Relaxed structures from a DFT study of an O vacancy near the interface of amorphous HfO2 on amorphous InGaZn4O7

They can include metastable forms and reference structures, such as a clean host or a free molecule. Learned potentials proposed many of the starting structures, and made any amorphous part.

A periodic cell (Ga11Hf40In11O156Zn44), relaxed in HSE06:
262
Lattice="11 0 0 0 11 0 0 0 26.5684" pbc="T T T"
O 3.135 6.745 0.57
O 0.045 7.154 0.568
In 1.433 2.56 0.856
O 6.475 8.875 0.924
O 9.65 9.464 0.857
Zn 0.084 10.814 1.016
Zn 7.296 7.069 1.14
O 6.122 5.514 1.267
O 1.86 9.952 1.297
O 1.501 4.565 1.403
O 5.109 10.945 1.435
Zn 5.892 1.757 1.49
In 7.901 10.361 1.636
Zn 2.628 8.3 1.711
O 10.825 1.608 1.959
Zn 4.414 6.015 1.994
Zn 3.267 0.081 2.117
O 7.775 1.355 2.229
Zn 10.146 7.885 2.214
O 2.58 1.856 2.455
O 5.317 3.243 2.506
Ga 9.234 2.327 2.743
O 8.835 4.092 2.652
Zn 6.859 4.35 2.7
O 8.398 7.229 2.735
Zn 5.415 9.174 2.693
O 4.141 7.795 2.855
Zn 1.435 5.18 3.206
O 3.437 5.409 3.595
O 0.083 6.519 3.617
O 7.006 9.937 3.585
Zn 0.931 1.855 3.709
In 3.699 3.216 3.74
O 10.237 9.169 3.896
O 3.997 10.524 3.935
In 8.985 5.705 4.11
Zn 5.767 0.286 4.42
O 1.664 3.553 4.376
O 9.928 1.863 4.463
O 2.152 8.357 4.493
O 7.037 4.89 4.59
Zn 8.224 8.786 4.61
Ga 3.541 6.973 4.693
Zn 10.16 10.94 4.732
Ga 0.372 7.948 4.768
O 5.002 2.088 5.014
O 1.279 0.305 5.064
Ga 2.733 10.017 5.139
Zn 6.367 3.376 5.521
O 5.052 7.415 5.636
O 8.264 7.184 5.663
O 10.031 4.968 5.827
Zn 1.03 4.691 5.891
Zn 9.567 3.064 6.084
Zn 6.498 6.154 6.085
O 8.866 10.348 6.072
O 2.413 6.107 6.21
O 5.994 10.859 6.376
Ga 1.189 1.351 6.631
O 0.092 7.92 6.57
O 7.774 2.409 6.714
Zn 5.346 8.981 6.737
Zn 4.673 1.347 6.778
Ga 7.686 0.502 6.921
O 0.473 3.005 6.901
O 5.358 4.529 6.896
O 3.273 9.478 6.852
In 9.457 6.555 7.32
O 2.85 1.11 7.383
Zn 10.207 9.563 7.367
Zn 3.693 5.283 7.509
Zn 1.983 7.677 7.561
O 0.067 0.326 7.679
O 7.648 5.52 7.983
O 6.341 8.338 8.335
In 6.604 3.657 8.424
O 5.229 2.039 8.517
Ga 2.672 10.467 8.458
O 7.707 0.262 8.732
Zn 0.635 3.892 8.705
O 10.699 5.591 8.736
O 9.398 8.397 8.744
O 3.455 6.906 8.846
O 1.439 9.125 8.827
O 2.604 4.158 8.898
Zn 3.317 2.367 9.22
Ga 0.248 0.931 9.422
Zn 4.635 8.354 9.421
Zn 5.759 0.521 9.577
In 6.744 6.455 9.596
O 4.193 10.252 9.592
O 2.049 0.788 9.817
O 10.693 2.599 9.816
In 7.706 9.345 9.78
O 5.339 4.921 10.054
In 10.92 8.942 10.275
Zn 8.263 1.372 10.414
O 7.366 3.137 10.428
O 10.134 10.886 10.388
In 3.294 5.522 10.453
Ga 10.286 5.932 10.465
O 6.057 8.005 10.833
O 8.435 6.138 10.886
O 4.052 2.113 11.068
O 0.518 7.147 11.093
O 6.915 10.997 11.081
Zn 5.561 3.367 11.357
In 3.348 0.008 11.522
O 8.929 8.887 11.491
Zn 8.429 4.285 11.63
O 10.425 4.573 11.729
Zn 10.774 2.639 11.764
O 1.625 9.846 11.97
O 2.292 4.633 12.104
O 3.709 6.915 12.109
Zn 2.059 7.985 12.161
Zn 9.424 10.638 12.226
O 9.09 1.617 12.293
Zn 2.74 2.704 12.413
Zn 8.3 7.397 12.527
Ga 5.177 7.971 12.508
O 4.713 9.752 12.606
Zn 6.377 10.805 12.921
O 1.017 1.87 13.011
Zn 0.588 5.47 13.06
O 5.154 4.028 13.19
O 6.525 7.071 13.423
O 3.728 0.965 13.479
O 8.2 4.137 13.58
Zn 3.506 5.161 13.615
Zn 1.062 10.898 13.687
O 6.551 1.632 13.791
Ga 8.271 2.301 13.836
O 1.386 7.165 13.789
O 9.53 6.709 13.902
O 10.204 10.018 13.89
Zn 6.503 5.121 13.96
Zn 10.743 8.163 14.303
O 7.147 9.625 14.305
O 2.965 3.239 14.429
Zn 4.077 10.29 14.606
Hf 4.815 2.262 14.669
O 10.95 4.317 14.667
O 4.497 8.249 14.795
O 2.178 9.787 14.94
Hf 1.144 2.729 14.994
O 9.294 1.57 15.181
Hf 9.287 5.297 15.34
Hf 2.566 7.756 15.422
Hf 8.731 10.373 15.36
O 3.106 5.8 15.455
Hf 6.493 7.881 15.505
O 7.264 5.934 15.613
O 0.946 0.916 15.657
O 4.78 0.723 16.031
O 5.115 3.794 16.056
O 8.458 8.393 16.113
O 0.622 8.023 16.163
O 8.212 3.816 16.263
O 7.54 0.504 16.554
O 10.204 10.062 16.657
O 1.85 3.34 16.838
Hf 1.279 10.3 16.869
O 5.389 6.568 17.041
O 5.88 9.113 17.022
Hf 3.413 4.646 17.097
O 9.825 6.067 17.144
Hf 8.755 2.101 17.195
O 2.881 8.752 17.228
Hf 6.604 4.749 17.369
Hf 10.045 8.082 17.428
Hf 5.851 0.081 17.65
O 1.937 0.694 18.114
O 10.265 3.54 18.076
Hf 4.478 7.942 18.18
O 10.144 1.07 18.321
O 7.252 2.855 18.316
O 2.994 6.209 18.353
Hf 0.922 2.313 18.518
O 4.896 4.268 18.512
O 0.287 9.396 18.66
O 7.695 5.806 18.77
O 7.494 0.262 19.011
O 8.747 8.641 18.955
O 4.714 9.887 18.954
O 5.084 1.487 19.2
Hf 9.564 5.109 19.191
O 2.319 3.772 19.26
O 0.336 6.853 19.419
Hf 9.365 10.611 19.553
O 5.673 7.479 19.859
Hf 4.2 3.217 20.077
Hf 1.894 5.666 20.079
Hf 7.221 2.005 20.248
Hf 7.683 7.695 20.348
O 8.649 3.625 20.39
Hf 1.044 8.729 20.366
O 0.62 1.977 20.537
Hf 4.324 10.961 20.529
O 2.77 7.57 20.649
O 2.383 10.28 20.567
O 8.968 1.111 20.846
O 10.937 4.654 20.758
O 8.986 6.389 20.973
O 5.907 3.367 21.128
O 10.864 10.307 21.066
O 3.323 1.644 21.184
O 3.596 4.976 21.189
O 8.347 9.508 21.307
O 6.168 0.523 21.364
Hf 10.001 2.708 21.577
Hf 4.721 7.411 21.662
Hf 1.576 0.683 21.827
O 4.715 9.476 21.916
O 10.938 7.96 22.113
O 1.413 5.927 22.34
O 6.684 8.06 22.301
Hf 10.273 5.842 22.442
O 5.84 5.877 22.53
Hf 6.625 10.148 22.634
O 7.877 2.519 22.714
Hf 9.927 9.841 22.88
O 10.858 1.127 22.964
O 1.784 3.259 23.013
Hf 6.561 4.054 22.983
O 1.602 9.711 23.01
Hf 3.011 4.686 23.126
O 10.322 3.907 23.216
O 3.558 7.115 23.298
O 8.316 5.491 23.492
Hf 1.55 7.707 23.468
O 8.333 10.891 23.542
O 4.656 3.441 23.628
O 2.372 0.957 23.787
O 8.789 8.314 23.884
Hf 7.136 7.026 24.114
O 5.815 0.428 24.195
Hf 0.584 2.44 24.49
O 0.031 6.72 24.531
Hf 7.816 1.503 24.665
Hf 4.043 1.863 24.833
O 10.854 9.587 24.775
Zn 9.189 4.125 24.919
O 2.588 5.62 24.908
O 5.571 8.548 24.891
O 7.243 3.543 24.983
Hf 1.869 10.409 25.023
O 9.587 2.086 25.134
O 5.616 5.891 25.129
O 2.398 8.431 25.211
Hf 4.052 7.11 25.332
O 2.466 2.841 25.625
Hf 9.846 8.082 25.704
O 3.727 10.947 25.72
O 0.066 4.105 25.759
O 0.834 0.876 26.029
O 8.169 6.999 25.95
Hf 5.635 10.258 26.072
O 7.384 0.23 26.262
O 5.241 2.416 26.298
Zn 5.943 4.283 26.294
Hf 1.16 5.681 26.361

A periodic cell (Ga22Hf80In22O313Zn88, charge +2), relaxed in HSE06:
525
Lattice="11 11 0 -11 11 0 0 0 26.5684" pbc="T T T"
O -6.602 8.6 0.109
O 3.179 6.755 0.593
O 0.076 7.156 0.58
O 2.937 17.478 0.645
O -0.068 18.114 0.578
In 1.478 2.54 0.837
O -4.211 8.933 0.891
O -1.276 9.476 0.861
In 1.416 13.538 0.855
O -1.375 20.484 0.931
O 6.446 8.886 0.956
Zn 0.158 10.782 1.017
Zn 0.066 21.818 1.024
Zn -3.655 7.066 1.092
Zn -3.702 18.093 1.161
O -4.855 5.53 1.317
O -9.159 9.991 1.283
O -4.845 16.512 1.305
O 1.505 4.545 1.407
Zn -8.158 8.381 1.389
Zn -5.092 12.743 1.419
O 1.877 9.945 1.483
O -5.848 10.938 1.495
O 5.132 10.979 1.473
Zn 5.895 12.802 1.478
O 1.284 15.495 1.471
In 7.866 10.394 1.626
In -3.015 10.474 1.574
Zn 2.649 8.28 1.694
O -0.157 1.616 1.999
Zn 4.445 6.024 2.003
O -0.15 12.567 2.005
Zn 4.396 17.026 1.964
Zn -7.707 11.052 2.102
Zn 3.297 11.103 2.149
Zn -0.835 7.898 2.188
Zn -0.854 18.898 2.219
O -3.181 12.396 2.295
O 7.779 12.372 2.264
Zn -5.472 9.127 2.463
O -8.4 12.848 2.454
O 2.601 12.88 2.472
O -5.606 14.19 2.562
O 5.355 14.242 2.591
O -2.143 4.087 2.69
Zn -4.119 4.377 2.721
Zn 5.405 9.184 2.697
O -2.121 15.105 2.7
Zn -4.1 15.334 2.706
Ga -1.745 2.323 2.756
O -2.567 7.211 2.769
O -6.805 7.821 2.845
Ga -1.711 13.344 2.768
O -2.612 18.259 2.802
O 4.15 7.787 2.909
Zn 1.468 5.158 3.2
Zn 1.45 16.187 3.22
O 3.464 5.389 3.603
O -3.976 9.928 3.559
O 7.008 9.941 3.602
O 3.437 16.436 3.619
Zn 0.958 1.836 3.702
O 0.115 6.488 3.655
Zn 0.967 12.853 3.724
In -7.273 14.186 3.706
O 0.081 17.505 3.672
In 3.706 14.231 3.752
O -0.754 9.154 3.916
O -0.75 20.164 3.937
O 4.007 10.526 3.977
O -7.063 10.591 3.975
In -1.976 5.681 4.124
In -1.995 16.701 4.139
O 1.7 3.524 4.393
Zn -2.807 8.662 4.427
Zn -5.257 11.206 4.377
O 1.707 14.541 4.434
O -1.074 1.856 4.491
Zn 8.219 8.708 4.52
Zn 5.77 11.256 4.454
O -1.033 12.865 4.496
O -3.929 4.873 4.633
O 2.158 8.348 4.553
O -3.943 15.878 4.617
Ga 3.619 18.077 4.575
O 2.17 19.353 4.589
Ga 3.553 6.969 4.69
Zn -0.868 10.93 4.721
Ga 0.378 7.935 4.784
Zn 10.14 10.932 4.752
Ga 0.388 18.939 4.795
O -6.004 13.076 5.028
O 4.995 13.075 5.046
O -9.746 11.308 5.091
O 1.292 11.301 5.083
Ga -8.279 10.038 5.168
Ga 2.734 10.013 5.157
Zn -4.65 14.361 5.503
Zn 6.353 14.364 5.52
O -2.724 7.18 5.66
O -5.956 7.4 5.681
O 5.03 7.389 5.7
O -2.742 18.179 5.689
Zn 1.033 4.671 5.881
O -0.968 4.95 5.852
Zn 1.022 15.684 5.928
O -0.98 15.95 5.863
Zn -1.448 3.049 6.093
Zn -4.494 6.148 6.091
O -2.119 10.413 6.1
O 8.861 10.375 6.103
Zn -1.44 14.05 6.103
Zn -4.501 17.144 6.092
O 2.392 6.082 6.194
O 2.343 17.083 6.3
O 5.984 10.835 6.41
O -5.006 10.86 6.365
Ga 1.175 1.349 6.648
O 0.087 7.923 6.587
Ga 1.19 12.335 6.649
O 0.055 18.925 6.589
O -3.241 13.42 6.725
O 7.758 13.402 6.731
Zn 5.295 8.943 6.848
Zn -5.658 8.992 6.752
Zn -6.34 12.323 6.768
Zn 4.672 12.318 6.797
O 0.462 2.999 6.909
O -7.701 9.524 6.875
O 3.26 9.491 6.879
Ga -3.332 11.513 6.93
O 0.462 13.979 6.923
O -5.654 15.51 6.894
O 5.344 15.515 6.902
Ga 7.668 11.49 6.954
In -1.551 6.562 7.32
Zn -0.834 9.569 7.349
In -1.557 17.556 7.339
O -8.162 12.135 7.398
O 2.854 12.115 7.402
Zn -0.828 20.562 7.386
Zn 3.703 5.314 7.488
Zn 3.685 16.301 7.496
Zn 1.994 7.683 7.565
Zn 1.949 18.636 7.582
O 0.07 0.315 7.697
O 0.107 11.287 7.704
O -3.379 5.533 7.986
O -3.387 16.534 8.002
O -4.675 8.348 8.353
O 6.264 8.332 8.436
In -4.438 14.686 8.441
In 6.565 14.673 8.443
Ga -8.336 10.464 8.467
Ga 2.667 10.461 8.492
O -5.78 13.046 8.504
O 5.243 13.027 8.523
Zn 0.628 3.896 8.71
O -0.326 5.586 8.728
O -1.642 8.396 8.725
O -3.325 11.27 8.739
Zn 0.639 14.887 8.722
O -0.319 16.576 8.732
O 3.469 6.886 8.767
O 7.694 11.25 8.757
O -1.629 19.39 8.761
O 1.436 20.111 8.821
O 2.59 4.163 8.914
O 1.457 9.102 8.868
O 2.605 15.154 8.907
O 3.475 17.905 8.867
Zn -7.696 13.37 9.215
Zn 3.318 13.366 9.223
Ga 0.245 0.929 9.434
Ga 0.247 11.927 9.438
Zn -6.376 8.361 9.465
In -4.255 6.468 9.614
O 4.186 10.247 9.629
O -6.813 10.26 9.598
Zn 5.747 11.519 9.62
Zn -5.266 11.552 9.599
In -4.26 17.5 9.623
Zn 4.559 8.308 9.689
O -0.313 2.599 9.808
In 7.702 9.348 9.842
In -3.328 9.361 9.795
O -8.956 11.782 9.822
O 2.047 11.799 9.821
O -0.316 13.594 9.813
O 5.353 15.913 10.032
O -5.655 15.946 10.057
In -0.126 8.943 10.243
In -0.071 19.948 10.298
In 3.295 5.559 10.43
O -0.899 10.883 10.364
O 10.123 10.892 10.389
Zn -2.756 12.367 10.431
Zn 8.27 12.369 10.428
O -3.655 14.138 10.41
O 7.378 14.141 10.406
Ga -0.721 5.933 10.462
In 3.3 16.52 10.457
Ga -0.711 16.935 10.466
O -4.941 7.996 10.849
O -2.565 6.123 10.88
O 6.229 8.051 10.944
O -2.556 17.125 10.872
O 4.073 13.118 11.049
O 0.55 18.134 11.049
O 0.483 7.168 11.073
O -4.115 11.001 11.082
O 6.93 11.016 11.104
O -6.954 13.126 11.054
Zn -5.451 14.381 11.374
Zn 5.577 14.364 11.366
O -2.089 8.887 11.471
In -7.665 11 11.536
In 3.336 11.031 11.546
O -2.007 19.88 11.507
Zn -2.552 4.276 11.634
O 3.734 7.341 11.574
Zn -2.57 15.282 11.625
O -0.531 4.574 11.71
O -0.569 15.57 11.714
Zn -0.232 2.634 11.764
Zn -0.233 13.641 11.77
O -9.393 9.826 11.941
O 1.586 9.926 11.978
Zn 2.022 8.062 12.106
O 2.307 15.625 12.085
O 3.713 17.916 12.083
O 2.418 4.729 12.158
Zn -1.553 10.632 12.228
Zn 9.446 10.641 12.25
Zn 2.055 18.97 12.17
O -1.92 12.607 12.281
O 9.093 12.621 12.3
Zn -8.255 13.716 12.407
Zn 2.75 13.704 12.42
Zn -2.684 7.402 12.543
Zn -2.729 18.403 12.524
Ga -5.827 7.956 12.56
Ga 5.167 8.027 12.591
O -6.288 9.737 12.578
O 4.743 9.832 12.631
Zn -4.632 10.79 12.935
O 1.032 1.863 12.971
Zn 6.417 10.829 12.955
O 1.016 12.894 13
Zn 0.59 5.494 13.07
Zn 0.569 16.452 13.073
O -5.853 15.001 13.207
O 5.16 15.037 13.171
O 6.512 7.017 13.418
O -4.448 7.051 13.415
O -7.253 11.933 13.461
O 3.702 12.016 13.464
O -2.793 4.132 13.559
O -2.81 15.104 13.553
Zn 3.498 16.152 13.619
O 1.464 7.17 13.724
Zn -9.936 10.866 13.696
Zn 1.05 10.913 13.714
Zn 3.492 4.979 13.816
O -4.452 12.611 13.802
O 6.564 12.652 13.796
Ga -2.729 13.277 13.849
O 1.38 18.136 13.779
O -1.417 6.689 13.871
O -0.793 9.992 13.872
Ga 8.292 13.304 13.867
O -1.483 17.68 13.892
O -0.789 20.993 13.9
Zn -4.489 5.11 13.968
Zn -4.493 16.087 13.967
Zn -0.218 8.151 14.298
O -3.84 9.607 14.294
O 7.184 9.582 14.274
Zn -0.27 19.124 14.325
O 2.933 3.148 14.428
O 2.967 14.261 14.431
O -0.049 4.307 14.637
O 4.498 8.152 14.63
Zn -6.915 10.257 14.609
Zn 4.069 10.315 14.588
O -6.483 8.216 14.739
Hf -6.186 13.204 14.702
Hf 4.818 13.279 14.669
O -0.061 15.296 14.653
O -8.808 9.737 14.904
O 2.208 9.765 14.929
Hf 1.092 2.679 14.997
Hf 1.153 13.73 15
O -1.711 12.526 15.178
O 9.348 12.576 15.185
Hf -1.698 5.295 15.346
Hf -1.722 16.272 15.35
Hf 2.584 7.729 15.409
Hf -2.256 10.347 15.368
Hf 8.744 10.325 15.377
O 3.112 16.787 15.448
Hf 2.568 18.734 15.421
O 3.056 5.757 15.525
Hf 6.511 7.837 15.507
Hf -4.493 7.869 15.52
O -3.717 5.926 15.608
O -10.036 11.843 15.603
O 0.974 11.894 15.615
O -3.737 16.89 15.613
O -6.218 11.674 16.039
O 4.775 11.716 15.996
O 5.126 14.798 16.042
O 0.643 7.953 16.124
O -2.523 8.367 16.108
O -5.944 14.761 16.059
O -2.542 19.356 16.128
O -2.779 3.799 16.234
O -2.805 14.767 16.238
O 0.631 18.98 16.163
O 7.541 11.5 16.51
O -0.74 10.022 16.611
O -3.447 11.451 16.582
O -0.781 21.012 16.661
O 1.803 3.291 16.816
O 1.842 14.337 16.837
O 5.84 9.122 16.945
Hf -9.704 10.267 16.873
Hf 1.316 10.294 16.865
O -5.613 6.561 17.02
O 5.404 6.582 17.019
O -5.119 9.093 17.029
O -1.163 6.047 17.146
Hf 3.402 15.65 17.111
O -1.177 17.037 17.135
Hf 3.367 4.594 17.184
O 2.913 8.736 17.195
O -8.107 8.755 17.202
Hf -2.257 13.073 17.215
Hf 8.755 13.09 17.199
Hf -4.395 4.744 17.36
Hf -0.913 8.067 17.431
Hf -4.404 15.696 17.376
Hf -0.92 19.039 17.47
Hf 5.853 11.079 17.624
Hf -5.142 11.056 17.689
O -0.748 3.516 18.079
O -9.067 11.681 18.095
O 1.946 11.708 18.086
O -0.747 14.514 18.059
Hf -6.526 7.921 18.188
Hf 4.495 7.925 18.182
O -0.846 1.045 18.296
O -0.857 12.035 18.319
O -3.764 13.81 18.321
O 7.258 13.878 18.305
O 2.979 17.217 18.339
O 3.021 6.212 18.38
Hf 0.908 2.29 18.524
Hf 0.91 13.31 18.525
O -6.104 15.237 18.523
O 4.894 15.269 18.5
O 0.336 9.379 18.631
O -3.316 16.746 18.736
O 0.314 20.389 18.662
O -3.308 5.822 18.758
O -2.233 8.648 18.925
O 4.75 9.881 18.936
O -6.283 9.863 18.98
O -3.517 11.231 19.048
O 7.505 11.287 18.97
O -2.246 19.639 18.963
O 2.336 3.784 19.199
Hf -1.434 5.103 19.191
O -5.909 12.457 19.235
O 5.086 12.497 19.174
Hf -1.457 16.08 19.193
O 2.315 14.785 19.252
O 0.354 6.852 19.396
O 0.299 17.851 19.372
Hf -1.638 10.591 19.573
Hf 9.365 10.611 19.556
O -5.371 7.409 19.842
O 5.693 7.484 19.864
Hf 1.891 5.663 20.098
Hf -6.802 14.189 20.106
Hf 4.19 14.232 20.078
Hf 1.853 16.669 20.089
Hf 7.218 13.015 20.233
Hf -3.335 7.657 20.282
Hf -3.798 12.948 20.317
O -2.36 3.639 20.397
Hf 7.689 7.727 20.385
Hf 1.07 8.731 20.358
O -2.347 14.587 20.368
Hf 1.04 19.741 20.386
O 0.625 1.979 20.534
O 2.397 10.292 20.527
Hf 4.332 10.972 20.502
O 0.62 12.975 20.533
O -8.615 10.27 20.627
Hf -6.651 10.933 20.58
O -0.055 4.654 20.748
O 2.783 7.562 20.657
O -0.071 15.657 20.75
O 2.732 18.555 20.659
O 8.966 12.131 20.82
O -1.989 6.395 20.92
O -2.025 12.079 20.875
O -2.046 17.372 20.978
O -0.113 10.3 21.054
O -5.099 14.365 21.13
O 5.908 14.387 21.112
O -0.15 21.318 21.069
O 3.57 4.931 21.206
O -7.674 12.629 21.202
O 3.327 12.654 21.16
O 3.589 16 21.193
O -2.626 9.473 21.31
O 8.324 9.538 21.3
O -4.842 11.479 21.443
O 6.166 11.545 21.353
Hf -0.993 2.718 21.579
Hf -1.008 13.7 21.578
Hf -6.303 7.354 21.676
Hf 4.724 7.425 21.669
Hf 1.589 11.682 21.817
O -6.279 9.406 21.914
O 4.716 9.493 21.897
Hf -9.43 11.694 21.858
O -0.03 7.96 22.098
O -0.078 18.956 22.096
O -4.273 7.939 22.161
O 1.409 5.925 22.345
O 6.676 8.087 22.318
O 1.401 16.914 22.332
Hf -0.75 5.867 22.432
O 5.855 5.893 22.528
Hf -0.752 16.845 22.462
Hf 6.611 10.172 22.635
O -5.268 5.854 22.675
Hf -4.386 10.002 22.713
O -3.133 13.529 22.678
O 7.878 13.504 22.721
Hf -1.105 9.826 22.844
Hf -1.066 20.857 22.905
O -0.177 1.144 22.958
O 1.742 3.23 22.964
O 1.681 9.705 22.975
O -0.122 12.113 22.961
O 1.786 14.258 23.02
Hf -4.46 15.052 22.985
Hf 6.569 15.051 22.962
Hf 2.967 4.654 23.138
O -9.493 9.718 23.068
Hf 2.996 15.694 23.145
O -0.686 3.926 23.214
O -0.683 14.901 23.208
O 3.567 7.13 23.301
O -2.706 5.48 23.406
O 3.555 18.243 23.366
Hf 1.559 7.71 23.466
O -2.693 16.483 23.523
Hf 1.529 18.69 23.471
O -2.694 10.845 23.57
O 8.311 10.892 23.558
O -6.369 14.465 23.619
O 4.653 14.45 23.65
O -2.134 8.246 23.831
O -8.671 11.956 23.814
O 2.416 11.968 23.769
O -2.208 19.303 23.855
Hf -3.87 7.05 24.108
Hf -3.863 18.035 24.111
O 5.789 11.452 24.217
O -5.251 11.562 24.228
Hf 0.557 2.458 24.488
O 0.056 6.715 24.546
O -4.915 8.859 24.498
Hf 0.563 13.442 24.487
O -0.043 17.716 24.508
O -0.106 9.568 24.726
Hf -3.229 12.473 24.653
Hf 7.811 12.523 24.657
Hf -6.94 12.849 24.831
O -0.261 20.693 24.84
Zn -1.838 4.171 24.901
O 2.584 5.642 24.913
O 5.561 8.575 24.9
Hf 4.04 12.895 24.861
Zn -1.841 15.078 24.907
O 2.472 16.64 24.877
Hf 1.883 10.418 24.961
O -3.799 14.516 24.978
O 7.214 14.587 24.969
O -1.438 2.115 25.149
O 5.625 5.915 25.148
Hf -9.174 10.414 25.085
O -1.432 13.059 25.104
O 2.413 8.456 25.226
O -5.387 6.107 25.27
Hf 4.053 7.122 25.329
O 2.142 19.38 25.28
Hf -7.086 7.138 25.466
O 2.407 2.892 25.574
O 2.447 13.855 25.64
Hf -1.123 8.07 25.674
O -7.318 11.002 25.737
Hf -1.168 19.095 25.686
O 0.014 4.137 25.758
O 3.71 10.974 25.772
O 0.03 15.062 25.756
O -2.751 6.914 25.919
Hf -5.425 10.162 26.045
O 0.854 11.853 26.037
O -2.876 18.077 25.966
O 0.803 0.912 26.061
Hf 5.61 10.274 26.07
Hf 1.145 5.656 26.348
O 7.351 11.265 26.281
O -3.703 11.359 26.316
O 5.22 13.505 26.337
Zn -5.087 15.308 26.285
Zn 5.939 15.378 26.263
O -5.898 13.533 26.364
Hf 1.086 16.657 26.401
